Relaxed structures: Sr2ScO3F

In Sr2ScO3F, every Sr atom was replaced by Ca or Pb. Each began in the structure of Sr2ScO3F, and the atoms and the lattice relaxed within its symmetry.

Sr2ScO3F (P4/nmm), relaxed in PBEsol (VASP):
{"group": "P4/nmm", "origin": 2, "cell": {"a": 4.033, "c": 12.811}, "sites": [["F", "2c", 0.25, 0.25, 0.4311], ["O", "2c", 0.25, 0.25, 0.0821], ["O", "4f", 0.25, 0.75, 0.2615], ["Sc", "2c", 0.25, 0.25, 0.2374], ["Sr", "2c", 0.25, 0.25, 0.622], ["Sr", "2c", 0.25, 0.25, 0.8957]]}

Sr2ScO3F (P4/nmm), relaxed in r2SCAN (VASP):
{"group": "P4/nmm", "origin": 2, "cell": {"a": 4.055, "c": 12.896}, "sites": [["F", "2c", 0.25, 0.25, 0.4307], ["O", "2c", 0.25, 0.25, 0.0825], ["O", "4f", 0.25, 0.75, 0.2615], ["Sc", "2c", 0.25, 0.25, 0.2377], ["Sr", "2c", 0.25, 0.25, 0.6218], ["Sr", "2c", 0.25, 0.25, 0.8959]]}

Sr2ScO3F (P4/nmm), relaxed in MS-PBEl (VASP):
{"group": "P4/nmm", "origin": 2, "cell": {"a": 4.104, "c": 13.017}, "sites": [["F", "2c", 0.25, 0.25, 0.4315], ["O", "2c", 0.25, 0.25, 0.0825], ["O", "4f", 0.25, 0.75, 0.261], ["Sc", "2c", 0.25, 0.25, 0.2378], ["Sr", "2c", 0.25, 0.25, 0.623], ["Sr", "2c", 0.25, 0.25, 0.8969]]}

Sr2ScO3F (P4/nmm), relaxed in WC (SIESTA):
{"group": "P4/nmm", "origin": 2, "cell": {"a": 4.024, "c": 12.852}, "sites": [["F", "2c", 0.25, 0.25, 0.4303], ["O", "2c", 0.25, 0.25, 0.0824], ["O", "4f", 0.25, 0.75, 0.2611], ["Sc", "2c", 0.25, 0.25, 0.2369], ["Sr", "2c", 0.25, 0.25, 0.6216], ["Sr", "2c", 0.25, 0.25, 0.8955]]}

Ca2ScO3F (P4/nmm), unstable to distortion according to a learned potential, relaxed in PBEsol (VASP):
{"group": "P4/nmm", "origin": 2, "cell": {"a": 3.985, "c": 12.029}, "sites": [["Ca", "2c", 0.25, 0.25, 0.6236], ["Ca", "2c", 0.25, 0.25, 0.897], ["F", "2c", 0.25, 0.25, 0.439], ["O", "2c", 0.25, 0.25, 0.0768], ["O", "4f", 0.25, 0.75, 0.2674], ["Sc", "2c", 0.25, 0.25, 0.2421]]}

Ca2ScO3F (P4/nmm), unstable to distortion according to a learned potential, relaxed in r2SCAN (VASP):
{"group": "P4/nmm", "origin": 2, "cell": {"a": 4.004, "c": 12.116}, "sites": [["Ca", "2c", 0.25, 0.25, 0.6234], ["Ca", "2c", 0.25, 0.25, 0.8971], ["F", "2c", 0.25, 0.25, 0.4385], ["O", "2c", 0.25, 0.25, 0.0775], ["O", "4f", 0.25, 0.75, 0.2672], ["Sc", "2c", 0.25, 0.25, 0.2424]]}

Ca2ScO3F (P4/nmm), unstable to distortion according to a learned potential, relaxed in MS-PBEl (VASP):
{"group": "P4/nmm", "origin": 2, "cell": {"a": 4.049, "c": 12.277}, "sites": [["Ca", "2c", 0.25, 0.25, 0.6241], ["Ca", "2c", 0.25, 0.25, 0.8977], ["F", "2c", 0.25, 0.25, 0.4389], ["O", "2c", 0.25, 0.25, 0.0782], ["O", "4f", 0.25, 0.75, 0.2667], ["Sc", "2c", 0.25, 0.25, 0.2425]]}

Ca2ScO3F (P4/nmm), unstable to distortion according to a learned potential, relaxed in WC (SIESTA):
{"group": "P4/nmm", "origin": 2, "cell": {"a": 3.975, "c": 12.075}, "sites": [["Ca", "2c", 0.25, 0.25, 0.623], ["Ca", "2c", 0.25, 0.25, 0.897], ["F", "2c", 0.25, 0.25, 0.4382], ["O", "2c", 0.25, 0.25, 0.0769], ["O", "4f", 0.25, 0.75, 0.2669], ["Sc", "2c", 0.25, 0.25, 0.2413]]}

Pb2ScO3F (P4/nmm), unstable to distortion according to a learned potential, relaxed in PBEsol (VASP) (doubtful: two programs disagree under PBEsol):
{"group": "P4/nmm", "origin": 2, "cell": {"a": 4.067, "c": 12.93}, "sites": [["F", "2c", 0.25, 0.25, 0.4122], ["O", "2c", 0.25, 0.25, 0.081], ["O", "4f", 0.25, 0.75, 0.2605], ["Pb", "2c", 0.25, 0.25, 0.6255], ["Pb", "2c", 0.25, 0.25, 0.9028], ["Sc", "2c", 0.25, 0.25, 0.2411]]}

Pb2ScO3F (P4/nmm), unstable to distortion according to a learned potential, relaxed in r2SCAN (VASP) (doubtful: two programs disagree under PBEsol):
{"group": "P4/nmm", "origin": 2, "cell": {"a": 4.089, "c": 13.048}, "sites": [["F", "2c", 0.25, 0.25, 0.4099], ["O", "2c", 0.25, 0.25, 0.0807], ["O", "4f", 0.25, 0.75, 0.2599], ["Pb", "2c", 0.25, 0.25, 0.6267], ["Pb", "2c", 0.25, 0.25, 0.9042], ["Sc", "2c", 0.25, 0.25, 0.2412]]}

Pb2ScO3F (P4/nmm), unstable to distortion according to a learned potential, relaxed in MS-PBEl (VASP):
{"group": "P4/nmm", "origin": 2, "cell": {"a": 4.138, "c": 13.135}, "sites": [["F", "2c", 0.25, 0.25, 0.4085], ["O", "2c", 0.25, 0.25, 0.0803], ["O", "4f", 0.25, 0.75, 0.2583], ["Pb", "2c", 0.25, 0.25, 0.6301], ["Pb", "2c", 0.25, 0.25, 0.9056], ["Sc", "2c", 0.25, 0.25, 0.2414]]}

Pb2ScO3F (P4/nmm), unstable to distortion according to a learned potential, relaxed in WC (SIESTA):
{"group": "P4/nmm", "origin": 2, "cell": {"a": 4.061, "c": 13.02}, "sites": [["F", "2c", 0.25, 0.25, 0.4124], ["O", "2c", 0.25, 0.25, 0.0828], ["O", "4f", 0.25, 0.75, 0.2601], ["Pb", "2c", 0.25, 0.25, 0.6236], ["Pb", "2c", 0.25, 0.25, 0.9011], ["Sc", "2c", 0.25, 0.25, 0.2405]]}

Ca2ScO3F (P4/nmm), held on the lattice of Sr2ScO3F, relaxed in HSE06 (VASP):
{"group": "P4/nmm", "origin": 2, "cell": {"a": 4.055, "c": 12.901}, "sites": [["Ca", "2c", 0.25, 0.25, 0.6261], ["Ca", "2c", 0.25, 0.25, 0.903], ["F", "2c", 0.25, 0.25, 0.4419], ["O", "2c", 0.25, 0.25, 0.0786], ["O", "4f", 0.25, 0.75, 0.2637], ["Sc", "2c", 0.25, 0.25, 0.2377]]}

Ca2ScO3F (P4/nmm), held on the lattice of Sr2ScO3F, relaxed in PBEsol (VASP):
{"group": "P4/nmm", "origin": 2, "cell": {"a": 4.033, "c": 12.811}, "sites": [["Ca", "2c", 0.25, 0.25, 0.6252], ["Ca", "2c", 0.25, 0.25, 0.9025], ["F", "2c", 0.25, 0.25, 0.4416], ["O", "2c", 0.25, 0.25, 0.0783], ["O", "4f", 0.25, 0.75, 0.2653], ["Sc", "2c", 0.25, 0.25, 0.2384]]}

Ca2ScO3F (P4/nmm), held on the lattice of Sr2ScO3F, relaxed in r2SCAN (VASP):
{"group": "P4/nmm", "origin": 2, "cell": {"a": 4.055, "c": 12.897}, "sites": [["Ca", "2c", 0.25, 0.25, 0.6251], ["Ca", "2c", 0.25, 0.25, 0.9022], ["F", "2c", 0.25, 0.25, 0.4408], ["O", "2c", 0.25, 0.25, 0.079], ["O", "4f", 0.25, 0.75, 0.2652], ["Sc", "2c", 0.25, 0.25, 0.239]]}

Ca2ScO3F (P4/nmm), held on the lattice of Sr2ScO3F, relaxed in MS-PBEl (VASP):
{"group": "P4/nmm", "origin": 2, "cell": {"a": 4.104, "c": 13.015}, "sites": [["Ca", "2c", 0.25, 0.25, 0.6261], ["Ca", "2c", 0.25, 0.25, 0.902], ["F", "2c", 0.25, 0.25, 0.4419], ["O", "2c", 0.25, 0.25, 0.0789], ["O", "4f", 0.25, 0.75, 0.2638], ["Sc", "2c", 0.25, 0.25, 0.238]]}

Ca2ScO3F (P4/nmm), held on the lattice of Sr2ScO3F, relaxed in WC (SIESTA):
{"group": "P4/nmm", "origin": 2, "cell": {"a": 4.024, "c": 12.85}, "sites": [["Ca", "2c", 0.25, 0.25, 0.6251], ["Ca", "2c", 0.25, 0.25, 0.902], ["F", "2c", 0.25, 0.25, 0.4403], ["O", "2c", 0.25, 0.25, 0.0784], ["O", "4f", 0.25, 0.75, 0.2645], ["Sc", "2c", 0.25, 0.25, 0.2376]]}
